Relaxed point defects in Nb6GeTe (Pm-3)

Each is one defect in a periodic cell, named by the atoms that it adds and removes. Nearby atoms may have rearranged, and its site needn't be the most stable one. Unless it was free, the lattice is the bulk crystal's, which may come from another functional.

One interstitial O atom (Ge2Nb12OTe2), relaxed in r2SCAN with the lattice free:
17
Lattice="-5.2383 0.0604 -5.2551 5.2384 0.0604 -5.2551 0 -5.288 -5.1939" pbc="T T T"
O 0.037 -3.894 -13.374
Nb 0.037 -2.529 -11.795
Ge 0.037 -5.158 -10.453
Nb -2.582 -3.896 -10.517
Nb 2.656 -3.896 -10.517
Nb 0.037 -2.547 -9.176
Te -2.539 -2.611 -7.886
Te 2.613 -2.611 -7.886
Nb -1.289 -0.087 -7.804
Nb 1.363 -0.087 -7.804
Nb 0.037 -2.644 -6.525
Nb -2.614 -1.251 -5.248
Nb 2.688 -1.251 -5.248
Nb 0.037 -2.349 -4.004
Nb -1.251 0.018 -2.698
Nb 1.324 0.018 -2.698
Ge 0.037 -0.077 -0.196
